Relaxed structures: Cmc21 Sr2Nb2O7(010) on Amm2 KNbO3(010)

1 cell of Sr2Nb2O7(010) on 1 of KNbO3(010), with [100] along [100]; the film is strained by +0.1% and −0.2% in the plane and +0.2% along its normal. The learned potential PET-MAD placed the film on the substrate, for up to three pairs of terminations. DFT then relaxed up to 6 Å on each side of the interface, with the rest of the substrate held and the rest of the film rigid, and the same atoms of each slab alone.

The interface (7 K, 15 Nb, 49 O and 8 Sr atoms), relaxed in r2SCAN+rVV10:
79
Lattice="3.9654 0 0 0 5.7014 0 0 0 60.48" pbc="T T F"
O 1.984 1.568 7.141
K 0.002 0.03 8.106
O 0 3.104 8.396
Nb 1.982 2.7 8.495
O 1.983 4.515 9.725
O 1.982 1.567 9.929
Nb 1.997 5.601 11.243
O 3.964 0.091 11.266
K 0.003 2.858 11.291
O 1.983 1.504 12.684
O 1.983 4.355 12.658
Nb 1.983 2.756 14.092
O 0 2.938 14.092
K 0 5.684 14.092
O 1.983 1.504 15.5
O 1.983 4.355 15.525
O 0 0.087 16.933
K 0 2.833 16.933
Nb 1.983 5.606 16.933
O 1.983 4.355 18.341
O 1.983 1.504 18.367
Nb 1.983 2.756 19.775
O 0 2.938 19.775
K 0 5.684 19.775
O 1.978 1.481 21.154
O 1.977 4.308 21.281
K 0.018 2.854 22.536
O 3.952 0.089 22.572
Nb 2.054 5.628 22.64
O 1.976 1.61 23.895
O 1.962 4.615 24.221
Nb 2.015 2.816 25.256
O 3.95 3.144 25.32
K 3.962 0.086 26.352
O 1.958 1.87 26.794
O 3.927 3.982 28.527
O 3.929 1.029 29.041
Sr 1.945 2.509 29.16
Nb 3.927 5.164 29.93
O 1.945 4.962 30.279
O 3.927 3.231 31.278
O 3.928 0.366 31.855
Nb 3.927 2.106 32.737
Sr 1.945 4.951 32.917
O 1.945 1.982 32.98
O 3.929 3.553 34.07
O 3.926 0.709 34.515
O 1.944 4.833 35.6
Sr 1.943 2.123 35.668
Nb 3.925 4.994 35.857
O 3.926 3.226 36.754
O 3.926 0.407 37.299
O 1.944 2.101 38.324
Nb 3.926 2.325 38.623
O 3.927 3.833 39.63
Sr 1.944 5.393 39.805
O 3.928 1.123 40.048
O 1.945 3.97 41.884
Sr 3.927 2.536 42.129
O 1.944 0.976 42.299
Nb 1.943 5.171 43.309
O 3.926 4.953 43.608
O 1.942 3.264 44.638
O 1.944 0.378 45.178
Nb 1.944 2.144 46.076
O 3.927 1.985 46.33
Sr 3.926 4.972 46.262
O 1.947 3.553 47.421
O 1.943 0.709 47.867
Sr 3.929 2.111 49.038
O 3.928 4.834 48.959
Nb 1.952 4.966 49.198
O 1.943 3.226 50.098
O 1.945 0.379 50.657
O 3.928 2.182 51.678
Nb 1.95 2.392 52.055
Sr 3.93 5.436 52.649
O 1.948 3.957 52.949
O 1.947 1.096 53.332

The strained slab of Cmc21 Sr2Nb2O7(010) alone (8 Nb, 28 O and 8 Sr atoms), relaxed in r2SCAN+rVV10:
44
Lattice="3.9654 0 0 0 5.7014 0 0 0 38.4" pbc="T T F"
O 3.928 3.905 6.836
O 3.928 1.056 7.226
Sr 1.945 2.54 7.504
Nb 3.928 5.193 8.12
O 1.945 4.991 8.498
O 3.926 3.222 9.524
O 3.927 0.36 10.07
Nb 3.928 2.088 10.976
Sr 1.945 4.934 11.13
O 1.944 1.963 11.209
O 3.928 3.537 12.302
O 3.925 0.692 12.748
O 1.943 4.816 13.833
Sr 1.942 2.107 13.9
Nb 3.924 4.977 14.089
O 3.924 3.209 14.986
O 3.925 0.39 15.531
O 1.943 2.084 16.557
Nb 3.925 2.308 16.855
O 3.926 3.816 17.862
Sr 1.943 5.376 18.038
O 3.926 1.107 18.281
O 1.944 3.953 20.117
Sr 3.926 2.519 20.362
O 1.943 0.959 20.531
Nb 1.942 5.154 21.541
O 3.925 4.936 21.84
O 1.941 3.248 22.87
O 1.943 0.361 23.411
Nb 1.942 2.128 24.309
Sr 3.925 4.955 24.494
O 3.926 1.968 24.562
O 1.945 3.537 25.654
O 1.942 0.692 26.099
O 3.927 4.817 27.191
Sr 3.928 2.095 27.271
Nb 1.951 4.949 27.431
O 1.942 3.209 28.33
O 1.944 0.362 28.89
O 3.927 2.165 29.91
Nb 1.948 2.375 30.288
Sr 3.929 5.419 30.882
O 1.947 3.94 31.181
O 1.945 1.079 31.564
